Relaxed point defects in RbF (P63/mmc)

Each is one defect in a periodic cell, named by the atoms that it adds and removes. Nearby atoms may have rearranged, and its site needn't be the most stable one. Unless it was free, the lattice is the bulk crystal's, which may come from another functional.

Ba in place of one Rb atom (BaF28Rb27, charge +1), relaxed in r2SCAN+rVV10:
56
Lattice="-7.7701 -6.7291 0 -9.7126 3.3646 0 0 0 -13.2747" pbc="T T T"
Rb -5.803 -3.321 -13.273
Rb -7.747 -0.044 -13.273
Rb -3.939 0 -13.272
F -9.596 -5.678 -11.728
F -15.667 -2.314 -11.732
F -9.714 1.261 -11.73
F -7.778 -2.256 -11.633
F -11.657 -2.243 -11.62
F -3.872 -2.245 -11.633
F -5.839 1.136 -11.632
Rb -11.63 -4.5 -9.964
Rb -13.622 -1.137 -9.962
Rb -9.715 -1.094 -9.963
Rb -7.775 -4.454 -9.904
Rb -5.828 -1.122 -9.943
Rb -1.97 -1.141 -9.905
Rb -7.743 2.23 -9.904
F -9.712 -5.616 -8.305
F -3.896 -2.272 -8.292
F -15.549 -2.24 -8.308
F -11.655 -2.244 -8.327
F -7.789 -2.219 -8.292
F -9.707 1.127 -8.307
F -5.798 1.126 -8.292
Rb -9.727 -3.37 -6.645
Rb -5.84 -3.355 -6.634
Rb -13.596 -3.349 -6.645
Rb -11.643 -0.012 -6.645
Rb -7.756 0.005 -6.634
Rb -3.889 -0.017 -6.634
Rb 0.001 0 -6.639
F -11.686 -4.492 -4.987
F -7.777 -4.493 -4.973
F -13.587 -1.094 -4.986
F -9.694 -1.146 -4.986
F -5.828 -1.121 -4.952
F -1.935 -1.125 -4.975
F -7.772 2.25 -4.972
Rb -9.742 -5.597 -3.372
Rb -15.516 -2.225 -3.373
Rb -9.71 1.091 -3.372
Rb -7.77 -2.273 -3.316
Rb -11.656 -2.245 -3.335
Rb -3.861 -2.227 -3.315
Rb -5.854 1.135 -3.315
F -5.83 -1.122 -1.66
F -11.648 -4.499 -1.645
F -13.613 -1.122 -1.646
F -9.706 -1.109 -1.646
F -1.827 -1.055 -1.551
F -7.772 -4.626 -1.55
F -7.894 2.315 -1.547
Rb -13.548 -3.365 -0.008
Rb -9.74 -3.321 -0.007
Rb -11.682 -0.044 -0.007
Ba -0.009 -0.001 -0.006
